Relaxed surfaces of Y2TeSe (P63/mmc)

Miller indices refer to the conventional cell with roughly a = 4.1 Å, c = 14.2 Å. A slab's termination, or an adsorbate's site, needn't be the most stable one. Unless it was free, the lattice is the bulk crystal's, which may come from another functional.

A (10-10) slab with Se2 beyond the crystal's formula (8 Se, 6 Te and 12 Y atoms), relaxed in r2SCAN+rVV10:
26
Lattice="4.1261 0 0 0 14.1856 0 0 0 26.02" pbc="T T F"
Se 0 7.185 7.71
Se 0 14.093 7.71
Te 2.063 3.546 8.699
Y 2.063 8.53 8.902
Y 2.063 12.749 8.902
Y 0 1.648 9.931
Y 0 5.445 9.931
Te 0 10.639 9.983
Se 2.063 0.067 11.216
Se 2.063 7.026 11.216
Te 0 3.546 12.449
Y 0 8.639 12.389
Y 0 12.64 12.389
Y 2.063 1.546 13.631
Y 2.063 5.547 13.631
Te 2.063 10.639 13.571
Se 0 7.159 14.804
Se 0 14.119 14.804
Te 2.063 3.546 16.037
Y 2.063 8.74 16.089
Y 2.063 12.538 16.089
Y 0 1.437 17.118
Y 0 5.656 17.118
Te 0 10.639 17.321
Se 2.063 0.092 18.31
Se 2.063 7.001 18.31

A (10-10) slab with Se3Te beyond the crystal's formula (14 Se, 12 Te and 22 Y atoms), relaxed in r2SCAN+rVV10:
48
Lattice="4.1261 0 0 0 28.3712 0 0 0 26.02" pbc="T T F"
Se 0 7.211 7.684
Se 0 14.214 7.714
Se 0 28.192 7.746
Te 2.063 3.527 8.653
Te 2.063 17.932 8.82
Y 2.063 8.534 8.912
Y 2.063 12.842 8.894
Y 2.063 26.791 8.949
Y 0 1.611 9.871
Y 0 5.445 9.872
Te 0 10.685 9.915
Y 0 15.916 9.951
Te 0 24.791 9.985
Y 0 19.613 10.336
Se 2.063 0.062 11.22
Se 2.063 6.976 11.203
Se 2.063 14.342 11.211
Se 2.063 21.352 11.188
Y 0 8.624 12.34
Y 0 12.69 12.311
Te 0 3.524 12.383
Y 0 22.864 12.387
Y 0 26.779 12.372
Te 0 17.702 12.6
Te 2.063 10.669 13.42
Y 2.063 1.593 13.648
Y 2.063 5.507 13.633
Te 2.063 24.847 13.637
Y 2.063 15.681 13.709
Y 2.063 19.748 13.68
Se 0 7.019 14.832
Se 0 14.029 14.809
Se 0 21.395 14.817
Se 0 28.309 14.8
Y 2.063 8.759 15.684
Te 2.063 3.58 16.035
Y 2.063 12.455 16.069
Te 2.063 17.686 16.105
Y 2.063 22.926 16.148
Y 2.063 26.76 16.149
Y 0 1.58 17.071
Y 0 15.53 17.126
Y 0 19.837 17.108
Te 0 10.439 17.2
Te 0 24.844 17.366
Se 2.063 0.179 18.274
Se 2.063 14.157 18.306
Se 2.063 21.16 18.336

A (10-10) slab with Se3Te beyond the crystal's formula (14 Se, 12 Te and 22 Y atoms), relaxed in r2SCAN+rVV10:
48
Lattice="4.1261 0 0 0 28.3712 0 0 0 29.5933" pbc="T T F"
Se 0 0.009 7.738
Te 2.063 3.748 8.793
Y 2.063 26.931 8.9
Y 0 1.728 9.902
Te 0 24.939 9.9
Y 0 5.472 10.286
Se 2.063 7.237 11.088
Se 2.063 0.139 11.219
Se 2.063 21.289 11.229
Se 2.063 14.135 11.277
Y 0 22.838 12.143
Y 0 12.766 12.437
Te 0 17.732 12.356
Y 0 26.833 12.396
Te 0 3.527 12.524
Y 0 8.462 12.575
Te 2.063 10.613 13.444
Y 2.063 19.673 13.505
Y 2.063 5.601 13.572
Y 2.063 15.813 13.553
Te 2.063 24.802 13.551
Y 2.063 1.555 13.735
Se 0 21.342 14.619
Se 0 0 14.797
Se 0 14.186 14.797
Se 0 7.029 14.975
Y 2.063 26.816 15.859
Te 2.063 3.57 16.043
Y 2.063 12.559 16.041
Y 2.063 22.77 16.022
Y 2.063 8.698 16.088
Te 2.063 17.758 16.149
Y 0 19.909 17.018
Te 0 24.844 17.069
Y 0 1.538 17.198
Te 0 10.639 17.237
Y 0 15.605 17.156
Y 0 5.533 17.45
Se 2.063 14.236 18.316
Se 2.063 7.082 18.364
Se 2.063 28.232 18.375
Se 2.063 21.134 18.505
Y 0 22.899 19.308
Te 0 3.432 19.693
Y 0 26.643 19.691
Y 2.063 1.441 20.693
Te 2.063 24.623 20.801
Se 0 28.362 21.855

A (10-10) slab with SeTe beyond the crystal's formula (8 Se, 8 Te and 14 Y atoms), relaxed in r2SCAN+rVV10:
30
Lattice="4.1261 0 0 0 14.1856 0 0 0 29.5933" pbc="T T F"
Se 0 7.211 7.763
Te 2.063 3.405 8.76
Y 2.063 8.639 8.961
Y 0 5.433 9.884
Te 0 10.634 9.996
Y 0 1.673 10.223
Se 2.063 14.148 11.13
Se 2.063 6.986 11.222
Y 0 8.645 12.405
Y 0 12.647 12.388
Te 0 3.577 12.495
Y 2.063 1.528 13.635
Te 2.063 10.653 13.574
Y 2.063 5.553 13.707
Se 0 0 14.797
Se 0 7.093 14.797
Y 2.063 8.632 15.886
Te 2.063 3.532 16.019
Y 2.063 12.658 15.959
Te 0 10.609 17.099
Y 0 1.539 17.206
Y 0 5.54 17.188
Se 2.063 7.199 18.371
Se 2.063 0.037 18.463
Y 0 12.513 19.371
Te 0 3.552 19.598
Y 0 8.753 19.709
Y 2.063 5.546 20.632
Te 2.063 10.781 20.833
Se 0 6.974 21.83

A (10-10) slab with Se2 beyond the crystal's formula (16 Se, 14 Te and 28 Y atoms), relaxed in r2SCAN+rVV10:
58
Lattice="4.1261 0 0 0 28.3712 0 0 0 29.5933" pbc="T T F"
Se 0 28.239 7.663
Se 0 21.33 7.751
Te 2.063 3.643 8.721
Te 2.063 17.616 8.852
Y 2.063 22.696 8.935
Y 2.063 26.894 8.875
Y 0 1.611 9.858
Y 0 19.638 9.986
Te 0 24.816 10.017
Y 0 5.377 10.168
Y 0 15.917 10.329
Se 2.063 7.16 11.003
Se 2.063 0.066 11.188
Se 2.063 14.142 11.154
Se 2.063 21.191 11.293
Te 0 3.467 12.427
Y 0 22.853 12.415
Y 0 26.824 12.392
Y 0 8.456 12.462
Y 0 12.757 12.511
Te 0 17.815 12.597
Te 2.063 10.607 13.383
Y 2.063 5.53 13.513
Y 2.063 1.502 13.638
Te 2.063 24.834 13.622
Y 2.063 15.765 13.699
Y 2.063 19.788 13.79
Se 0 0 14.797
Se 0 6.977 14.779
Se 0 14.186 14.797
Se 0 21.394 14.814
Y 2.063 8.583 15.803
Y 2.063 12.607 15.895
Te 2.063 3.537 15.972
Y 2.063 26.869 15.955
Y 2.063 22.842 16.08
Te 2.063 17.764 16.21
Te 0 10.557 16.997
Y 0 15.614 17.082
Y 0 19.915 17.131
Y 0 1.547 17.202
Y 0 5.519 17.179
Te 0 24.904 17.166
Se 2.063 7.18 18.301
Se 2.063 14.229 18.439
Se 2.063 28.305 18.405
Se 2.063 21.212 18.59
Y 0 12.454 19.265
Y 0 22.994 19.425
Te 0 3.555 19.577
Y 0 8.733 19.607
Y 0 26.76 19.735
Y 2.063 1.477 20.718
Y 2.063 5.675 20.658
Te 2.063 10.755 20.741
Te 2.063 24.729 20.873
Se 0 7.041 21.842
Se 0 0.132 21.93

A (10-10) slab with SeTe beyond the crystal's formula (14 Se, 14 Te and 26 Y atoms), relaxed in r2SCAN+rVV10:
54
Lattice="4.1261 0 0 0 28.3712 0 0 0 29.5933" pbc="T T F"
Se 0 28.249 7.717
Te 2.063 3.683 8.736
Te 2.063 17.752 8.904
Y 2.063 26.838 8.93
Y 0 1.646 9.852
Te 0 24.842 9.958
Y 0 5.404 10.208
Y 0 19.557 10.337
Y 0 15.971 10.363
Se 2.063 7.167 11.059
Se 2.063 14.175 11.139
Se 2.063 0.099 11.199
Se 2.063 21.287 11.195
Y 0 22.869 12.328
Y 0 26.827 12.394
Te 0 3.468 12.453
Y 0 8.452 12.544
Y 0 12.777 12.491
Te 0 17.785 12.718
Te 2.063 10.622 13.377
Y 2.063 5.521 13.545
Te 2.063 24.831 13.585
Y 2.063 1.514 13.691
Y 2.063 15.74 13.711
Y 2.063 19.803 13.783
Se 0 0 14.797
Se 0 6.926 14.84
Se 0 14.186 14.797
Se 0 21.445 14.753
Y 2.063 8.568 15.81
Y 2.063 12.631 15.882
Y 2.063 26.857 15.903
Te 2.063 3.541 16.008
Y 2.063 22.85 16.048
Te 2.063 17.749 16.216
Te 0 10.586 16.876
Y 0 19.919 17.049
Y 0 15.594 17.103
Te 0 24.903 17.141
Y 0 1.544 17.199
Y 0 5.502 17.265
Se 2.063 7.084 18.399
Se 2.063 28.273 18.394
Se 2.063 14.196 18.454
Se 2.063 21.204 18.534
Y 0 12.4 19.23
Y 0 8.814 19.257
Y 0 22.968 19.385
Te 0 3.529 19.635
Y 0 26.725 19.741
Y 2.063 1.533 20.663
Te 2.063 10.62 20.689
Te 2.063 24.688 20.857
Se 0 0.123 21.877

A (10-10) slab with Se2 beyond the crystal's formula (16 Se, 14 Te and 28 Y atoms), relaxed in r2SCAN+rVV10:
58
Lattice="4.1261 0 0 0 28.3712 0 0 0 30.7844" pbc="T T F"
Te 2.063 3.583 7.709
Y 0 1.749 9.114
Y 0 5.395 9.124
Se 2.063 7.188 9.93
Se 2.063 28.309 9.878
Se 2.063 21.364 10.018
Se 2.063 14.056 10.078
Te 0 17.707 11.046
Y 0 22.698 11.23
Y 0 12.738 11.304
Y 0 27.003 11.311
Y 0 8.478 11.383
Te 0 3.565 11.456
Y 2.063 19.636 12.242
Te 2.063 24.85 12.242
Te 2.063 10.609 12.334
Y 2.063 15.814 12.287
Y 2.063 1.495 12.425
Y 2.063 5.615 12.482
Se 0 14.254 13.606
Se 0 21.183 13.555
Se 0 0.044 13.694
Se 0 7.073 13.743
Y 2.063 22.84 14.697
Y 2.063 26.783 14.714
Y 2.063 8.671 14.794
Y 2.063 12.626 14.776
Te 2.063 17.719 14.784
Te 2.063 3.561 14.859
Te 0 24.81 15.926
Te 0 10.652 16
Y 0 15.745 16.009
Y 0 19.7 15.991
Y 0 1.588 16.071
Y 0 5.531 16.087
Se 2.063 21.298 17.042
Se 2.063 28.328 17.09
Se 2.063 7.188 17.229
Se 2.063 14.118 17.178
Y 0 22.756 18.302
Y 0 26.876 18.36
Te 0 3.521 18.542
Y 0 8.736 18.542
Y 0 12.557 18.498
Te 0 17.762 18.45
Te 2.063 24.806 19.328
Y 2.063 19.893 19.402
Y 2.063 1.368 19.473
Y 2.063 15.633 19.481
Y 2.063 5.673 19.554
Te 2.063 10.664 19.738
Se 0 14.315 20.707
Se 0 7.007 20.766
Se 0 0.062 20.907
Se 0 21.183 20.854
Y 2.063 22.976 21.66
Y 2.063 26.622 21.67
Te 0 24.788 23.076

A (10-10) slab (6 Se, 6 Te and 12 Y atoms), relaxed in r2SCAN+rVV10:
24
Lattice="4.1261 0 0 0 14.1856 0 0 0 27.2111" pbc="T T F"
Te 2.063 3.546 7.677
Y 0 1.744 9.114
Y 0 5.349 9.114
Se 2.063 7.138 9.917
Se 2.063 14.14 9.917
Y 0 8.511 11.298
Y 0 12.767 11.298
Te 0 3.546 11.466
Te 2.063 10.639 12.239
Y 2.063 1.522 12.493
Y 2.063 5.571 12.493
Se 0 0 13.606
Se 0 7.093 13.606
Y 2.063 8.614 14.718
Y 2.063 12.664 14.718
Te 2.063 3.546 14.972
Te 0 10.639 15.745
Y 0 1.419 15.913
Y 0 5.674 15.913
Se 2.063 0.045 17.294
Se 2.063 7.048 17.294
Y 0 8.837 18.097
Y 0 12.441 18.097
Te 2.063 10.639 19.534
